Relaxed structures: Ti3MoC4

Films of Ti3MoC4 with (11-20) faces were cut to different thicknesses. Each has the bulk's composition, and bare surfaces. Indices refer to the conventional cell of the ordered crystal (R-3m). On the cubic axes of the simpler crystal in which Ti and Mo aren't told apart, (11-20) is of the type {110}. The in-plane lattice was held at the bulk's, and all atoms relaxed.

Ti3MoC4 (R-3m), relaxed in r2SCAN+rVV10:
{"group": "R-3m", "cell": {"a": 3.052, "c": 30.069}, "sites": [["C", "6c", 0, 0, 0.1247], ["C", "6c", 0, 0, 0.375], ["Mo", "3b", 0, 0, 0.5], ["Ti", "3a", 0, 0, 0], ["Ti", "6c", 0, 0, 0.2503]]}

The (11-20) surface of Ti3MoC4 (R-3m), 4.6 Å film, relaxed in r2SCAN:
24
Lattice="10.1927 -0.0009 0 -0.9164 5.2149 0 0 0 16.0339" pbc="T T F"
C 6.012 1.869 6.439
C 3.265 3.345 6.439
C 8.81 0.622 6.493
C 0.467 4.592 6.493
Ti 2.332 1.286 6.609
Ti -0.458 2.607 6.599
Ti 6.944 3.928 6.609
Mo 5.096 0 6.691
Ti 0 0 8.017
C 3.701 0.654 8.017
Ti 7.464 1.285 8.017
C 0.944 1.963 8.017
Mo 4.638 2.607 8.017
C 8.332 3.251 8.017
Ti 1.812 3.929 8.017
C 5.575 4.56 8.017
Mo 5.096 0 9.343
Ti 2.332 1.286 9.425
Ti -0.458 2.607 9.435
Ti 6.944 3.928 9.425
C 8.81 0.622 9.541
C 0.467 4.592 9.541
C 6.012 1.869 9.595
C 3.265 3.345 9.595

The (11-20) surface of Ti3MoC4 (R-3m), 4.6 Å film, relaxed in PBEsol:
24
Lattice="10.1209 0 0 -0.9094 5.1754 0 0 0 16.0339" pbc="T T F"
C 8.749 0.623 6.502
C 5.971 1.862 6.453
C 3.24 3.314 6.453
C 0.462 4.552 6.502
Ti 2.314 1.283 6.614
Ti -0.455 2.588 6.605
Ti 6.898 3.892 6.614
Mo 5.06 0 6.694
Ti 0 0 8.017
C 3.67 0.649 8.017
Ti 7.411 1.275 8.017
C 0.935 1.947 8.017
Mo 4.606 2.588 8.017
C 8.276 3.228 8.017
Ti 1.8 3.9 8.017
C 5.542 4.526 8.017
Mo 5.06 0 9.339
Ti 2.314 1.283 9.42
Ti -0.455 2.588 9.429
Ti 6.898 3.892 9.42
C 8.749 0.623 9.531
C 0.462 4.552 9.531
C 5.971 1.862 9.581
C 3.24 3.314 9.581

The (11-20) surface of Ti3MoC4 (R-3m), 4.6 Å film, relaxed in r2SCAN+rVV10:
24
Lattice="10.1768 -0.0007 0 -0.9149 5.2063 0 0 0 16.0339" pbc="T T F"
C 6.004 1.867 6.439
C 3.258 3.338 6.439
C 8.797 0.622 6.492
C 0.465 4.584 6.492
Ti 2.328 1.285 6.607
Ti -0.457 2.603 6.598
Ti 6.934 3.921 6.607
Mo 5.088 0 6.691
Ti 0 0 8.017
C 3.694 0.653 8.017
Ti 7.452 1.283 8.017
C 0.942 1.96 8.017
Mo 4.631 2.603 8.017
C 8.32 3.246 8.017
Ti 1.81 3.922 8.017
C 5.568 4.553 8.017
Mo 5.088 0 9.343
Ti 2.328 1.285 9.427
Ti -0.457 2.603 9.436
Ti 6.934 3.921 9.427
C 8.797 0.622 9.542
C 0.465 4.584 9.542
C 6.004 1.867 9.595
C 3.258 3.338 9.595

The (11-20) surface of Ti3MoC4 (R-3m), 6.1 Å film, relaxed in r2SCAN:
32
Lattice="10.1927 -0.0009 0 -0.9164 5.2149 0 0 0 17.5508" pbc="T T F"
C 8.791 0.651 6.536
C 5.974 1.84 6.471
C 3.302 3.374 6.471
C 0.486 4.563 6.536
Ti 2.309 1.25 6.631
Ti -0.458 2.607 6.629
Ti 6.968 3.964 6.631
Mo 5.096 0 6.779
Mo 4.638 2.607 7.833
Ti 0 0 7.905
Ti 7.446 1.3 7.924
C 0.932 1.951 7.919
C 8.345 3.263 7.919
Ti 1.83 3.914 7.924
C 3.685 0.653 8.002
C 5.591 4.561 8.002
C 6.049 1.954 9.549
C 3.227 3.26 9.549
C 8.803 0.656 9.632
Ti 2.288 1.307 9.627
Ti -0.458 2.607 9.646
Ti 6.988 3.907 9.627
C 0.474 4.558 9.632
Mo 5.096 0 9.718
Mo 4.638 2.607 10.772
Ti 0 0 10.922
Ti 7.426 1.356 10.92
Ti 1.85 3.858 10.92
C 0.944 1.956 11.014
C 8.332 3.258 11.014
C 3.76 0.767 11.08
C 5.516 4.447 11.08

The (11-20) surface of Ti3MoC4 (R-3m), 6.1 Å film, relaxed in PBEsol:
32
Lattice="10.1209 0 0 -0.9094 5.1754 0 0 0 17.5508" pbc="T T F"
C 8.73 0.648 6.544
C 5.932 1.828 6.477
C 3.279 3.347 6.477
C 0.481 4.528 6.544
Ti 2.3 1.245 6.641
Ti -0.455 2.588 6.643
Ti 6.912 3.93 6.641
Mo 5.06 0 6.782
Ti 0 0 7.925
Ti 7.393 1.291 7.945
C 0.926 1.936 7.942
Mo 4.606 2.588 7.882
C 8.285 3.239 7.942
Ti 1.819 3.884 7.945
C 3.655 0.647 8.022
C 5.557 4.529 8.022
C 6.011 1.941 9.529
C 3.2 3.235 9.529
C 8.74 0.651 9.609
Ti 2.274 1.297 9.605
Ti -0.455 2.588 9.625
Ti 6.938 3.879 9.605
C 0.471 4.524 9.609
Mo 5.06 0 9.669
Mo 4.606 2.588 10.769
Ti 0 0 10.908
Ti 7.366 1.343 10.91
Ti 1.845 3.833 10.91
C 0.936 1.94 11.007
C 8.276 3.236 11.007
C 3.734 0.76 11.074
C 5.477 4.416 11.074

The (11-20) surface of Ti3MoC4 (R-3m), 6.1 Å film, relaxed in r2SCAN+rVV10:
32
Lattice="10.1768 -0.0007 0 -0.9149 5.2063 0 0 0 17.5508" pbc="T T F"
C 8.777 0.65 6.536
C 5.967 1.839 6.471
C 3.295 3.367 6.471
C 0.485 4.556 6.536
Ti 2.307 1.25 6.63
Ti -0.457 2.603 6.628
Ti 6.955 3.955 6.63
Mo 5.088 0 6.778
Mo 4.631 2.603 7.843
Ti 0 0 7.909
Ti 7.435 1.298 7.928
C 0.93 1.948 7.923
C 8.331 3.257 7.923
Ti 1.827 3.908 7.928
C 3.678 0.652 8.005
C 5.584 4.554 8.005
C 6.041 1.951 9.546
C 3.221 3.255 9.546
C 8.789 0.654 9.628
Ti 2.285 1.305 9.623
Ti -0.457 2.603 9.642
Ti 6.977 3.901 9.623
C 0.473 4.551 9.628
Mo 5.088 0 9.708
Mo 4.631 2.603 10.773
Ti 0 0 10.923
Ti 7.412 1.352 10.921
Ti 1.85 3.853 10.921
C 0.942 1.953 11.015
C 8.32 3.253 11.015
C 3.753 0.763 11.079
C 5.509 4.442 11.079

The (11-20) surface of Ti3MoC4 (R-3m), 7.6 Å film, relaxed in r2SCAN:
40
Lattice="10.1927 -0.0009 0 -0.9164 5.2149 0 0 0 19.0678" pbc="T T F"
C 5.961 1.854 6.442
C 3.315 3.36 6.442
C 8.791 0.638 6.497
C 0.486 4.576 6.497
Ti 2.305 1.26 6.614
Ti -0.458 2.607 6.616
Ti 6.971 3.953 6.614
Mo 5.096 0 6.744
C 0.938 1.96 7.948
Mo 4.638 2.607 7.876
C 8.339 3.254 7.948
Ti 0 0 7.978
C 3.687 0.65 7.984
Ti 7.475 1.283 7.973
Ti 1.801 3.931 7.973
C 5.589 4.564 7.984
Mo 5.096 0 9.534
C 8.809 0.656 9.534
Ti 2.322 1.339 9.534
C 6.038 1.956 9.534
Ti -0.458 2.607 9.534
C 3.238 3.258 9.534
Ti 6.954 3.875 9.534
C 0.467 4.558 9.534
Ti 0 0 11.09
C 3.687 0.65 11.083
Ti 7.475 1.283 11.094
C 0.938 1.96 11.12
C 8.339 3.254 11.12
Ti 1.801 3.931 11.094
C 5.589 4.564 11.083
Mo 4.638 2.607 11.192
Mo 5.096 0 12.324
Ti 2.305 1.26 12.454
Ti -0.458 2.607 12.451
Ti 6.971 3.953 12.454
C 8.791 0.638 12.57
C 5.961 1.854 12.626
C 3.315 3.36 12.626
C 0.486 4.576 12.57

The (11-20) surface of Ti3MoC4 (R-3m), 7.6 Å film, relaxed in PBEsol:
40
Lattice="10.1209 0 0 -0.9094 5.1754 0 0 0 19.0678" pbc="T T F"
C 8.731 0.637 6.514
C 5.931 1.847 6.459
C 3.281 3.329 6.459
C 0.481 4.539 6.514
Ti 2.298 1.265 6.633
Ti -0.455 2.588 6.631
Ti 6.914 3.911 6.633
Mo 5.06 0 6.757
Mo 4.606 2.588 7.92
Ti 0 0 7.989
C 3.659 0.644 8.004
Ti 7.418 1.276 7.988
C 0.93 1.945 7.966
C 8.281 3.231 7.966
Ti 1.793 3.899 7.988
C 5.553 4.531 8.004
Mo 5.06 0 9.534
C 8.749 0.65 9.534
Ti 2.298 1.318 9.534
C 5.997 1.944 9.534
Ti -0.455 2.588 9.534
C 3.215 3.231 9.534
Ti 6.913 3.857 9.534
C 0.462 4.526 9.534
Ti 0 0 11.079
C 3.659 0.644 11.064
Ti 7.418 1.276 11.079
C 0.93 1.945 11.102
Mo 4.606 2.588 11.147
C 8.281 3.231 11.102
Ti 1.793 3.899 11.079
C 5.553 4.531 11.064
Mo 5.06 0 12.31
Ti 2.298 1.265 12.435
Ti -0.455 2.588 12.436
Ti 6.914 3.911 12.435
C 8.731 0.637 12.554
C 5.931 1.847 12.609
C 3.281 3.329 12.609
C 0.481 4.539 12.554

The (11-20) surface of Ti3MoC4 (R-3m), 7.6 Å film, relaxed in r2SCAN+rVV10:
40
Lattice="10.1768 -0.0007 0 -0.9149 5.2063 0 0 0 19.0678" pbc="T T F"
C 5.955 1.853 6.443
C 3.307 3.353 6.443
C 8.778 0.638 6.498
C 0.484 4.568 6.498
Ti 2.304 1.261 6.614
Ti -0.457 2.603 6.616
Ti 6.958 3.944 6.614
Mo 5.088 0 6.745
Mo 4.631 2.603 7.885
Ti 0 0 7.98
C 3.68 0.649 7.988
Ti 7.463 1.282 7.977
C 0.936 1.957 7.951
C 8.326 3.249 7.951
Ti 1.799 3.924 7.977
C 5.582 4.556 7.988
Mo 5.088 0 9.534
C 8.796 0.655 9.534
Ti 2.318 1.334 9.534
C 6.03 1.953 9.534
Ti -0.457 2.603 9.534
C 3.232 3.253 9.534
Ti 6.944 3.871 9.534
C 0.466 4.55 9.534
Ti 0 0 11.088
C 3.68 0.649 11.08
Ti 7.463 1.282 11.091
C 0.936 1.957 11.117
C 8.326 3.249 11.117
Ti 1.799 3.924 11.091
C 5.582 4.556 11.08
Mo 4.631 2.603 11.183
Mo 5.088 0 12.323
Ti 2.304 1.261 12.454
Ti -0.457 2.603 12.452
Ti 6.958 3.944 12.454
C 8.778 0.638 12.57
C 5.955 1.853 12.625
C 3.307 3.353 12.625
C 0.484 4.568 12.57
